Relaxed structures: Rh(111) on ZrN(110) (rock salt structure)

The metal film is strained to fit the substrate, and the learned potential PET-MAD placed it. DFT then relaxed the substrate's upper half and the film's two nearest planes, with the rest of the film rigid.

The substrate's slab alone (30 N and 30 Zr atoms), relaxed in r2SCAN+rVV10:
60
Lattice="-6.4731 4.5771 0 -3.2365 -9.1543 0 0 0 27.8866" pbc="T T F"
Zr -4.854 -6.864 5.529
N -8.091 -4.577 5.5
N -4.854 -4.577 5.5
N -1.617 -4.577 5.5
Zr -8.09 -2.287 5.529
Zr -4.854 -2.287 5.529
Zr -1.617 -2.287 5.529
N -4.854 0 5.5
N -1.617 0.001 5.5
Zr -4.854 2.29 5.529
Zr -3.235 -9.153 6.931
Zr -6.472 -4.576 6.931
Zr -3.235 -4.576 6.931
Zr -6.472 0.001 6.931
Zr -3.235 0.001 6.931
N -6.472 -6.865 6.994
N -3.236 -6.865 6.994
N -6.472 -2.288 6.994
N -3.236 -2.287 6.994
N -6.472 2.29 6.994
Zr -4.855 -6.866 8.633
N -8.091 -4.577 8.634
N -4.855 -4.577 8.634
N -1.618 -4.577 8.634
Zr -8.091 -2.288 8.633
Zr -4.855 -2.288 8.633
Zr -1.618 -2.288 8.633
N -4.855 0 8.634
N -1.618 0 8.634
Zr -4.855 2.289 8.633
N -3.236 -6.866 10.246
N -6.473 -2.288 10.246
N -3.236 -2.288 10.246
N -6.473 2.289 10.246
N -3.236 2.289 10.246
Zr -6.473 -4.577 10.296
Zr -3.236 -4.577 10.296
Zr -6.473 0 10.296
Zr -3.236 0 10.296
Zr 0 0 10.296
N -8.091 -4.577 11.918
N -4.855 -4.577 11.918
N -1.618 -4.578 11.918
N -4.855 0 11.918
N -1.618 0 11.918
Zr -4.855 -6.866 11.97
Zr -8.091 -2.289 11.97
Zr -4.855 -2.289 11.97
Zr -1.618 -2.289 11.97
Zr -4.855 2.288 11.97
N -3.237 -6.866 13.405
Zr -6.473 -4.577 13.373
Zr -3.237 -4.577 13.373
N -6.473 -2.289 13.405
N -3.237 -2.289 13.405
Zr -6.473 0 13.373
Zr -3.237 0 13.373
Zr 0 0 13.373
N -6.473 2.288 13.405
N -3.237 2.288 13.405

The strained film alone (48 Rh atoms), relaxed in r2SCAN+rVV10:
48
Lattice="-6.4731 4.5771 0 -3.2365 -9.1543 0 0 0 27.8866" pbc="T T F"
Rh -2.931 -6.547 15.704
Rh -5.088 -5.021 15.704
Rh -2.661 -3.877 15.704
Rh -7.246 -3.496 15.704
Rh -4.819 -2.351 15.704
Rh -2.391 -1.207 15.704
Rh -6.976 -0.826 15.704
Rh -4.549 0.319 15.704
Rh -2.122 1.463 15.704
Rh -6.707 1.844 15.704
Rh -4.279 2.989 15.704
Rh -6.437 4.514 15.704
Rh -4.469 -6.429 17.868
Rh -2.042 -5.285 17.868
Rh -6.627 -4.903 17.868
Rh -4.199 -3.759 17.868
Rh -8.784 -3.378 17.868
Rh -1.772 -2.615 17.868
Rh -6.357 -2.233 17.868
Rh -3.93 -1.089 17.868
Rh -1.502 0.055 17.868
Rh -6.087 0.437 17.868
Rh -3.66 1.581 17.868
Rh -5.818 3.107 17.868
Rh -3.848 -7.838 20.03
Rh -6.005 -6.312 20.03
Rh -3.578 -5.168 20.03
Rh -8.163 -4.786 20.03
Rh -5.736 -3.642 20.03
Rh -3.308 -2.498 20.03
Rh -7.893 -2.116 20.03
Rh -0.881 -1.353 20.03
Rh -5.466 -0.972 20.03
Rh -3.038 0.172 20.03
Rh -7.623 0.554 20.03
Rh -5.196 1.698 20.03
Rh -2.949 -6.566 22.217
Rh -5.106 -5.04 22.217
Rh -2.679 -3.896 22.217
Rh -7.264 -3.515 22.217
Rh -4.836 -2.37 22.217
Rh -2.409 -1.226 22.217
Rh -6.994 -0.845 22.217
Rh -4.567 0.3 22.217
Rh -2.139 1.444 22.217
Rh -6.724 1.825 22.217
Rh -4.297 2.97 22.217
Rh -6.455 4.495 22.217
